Relaxed crystal structures

Na7Cd (Fm-3m), relaxed in r2SCAN:
{"group": "Fm-3m", "cell": {"a": 10.208}, "sites": [["Na", "4a", 0, 0, 0], ["Na", "24d", 0, 0.25, 0.25], ["Cd", "4b", 0.5, 0.5, 0.5]]}

Ag7Cd (Fm-3m), relaxed in r2SCAN:
{"group": "Fm-3m", "cell": {"a": 8.258}, "sites": [["Ag", "4a", 0, 0, 0], ["Ag", "24d", 0, 0.25, 0.25], ["Cd", "4b", 0.5, 0.5, 0.5]]}

Pd7Sb (Fm-3m), relaxed in r2SCAN:
{"group": "Fm-3m", "cell": {"a": 7.919}, "sites": [["Pd", "4a", 0, 0, 0], ["Pd", "24d", 0, 0.25, 0.25], ["Sb", "4b", 0.5, 0.5, 0.5]]}

Pd7Ga (Fm-3m), relaxed in r2SCAN:
{"group": "Fm-3m", "cell": {"a": 7.787}, "sites": [["Pd", "4a", 0, 0, 0], ["Pd", "24d", 0, 0.25, 0.25], ["Ga", "4b", 0.5, 0.5, 0.5]]}
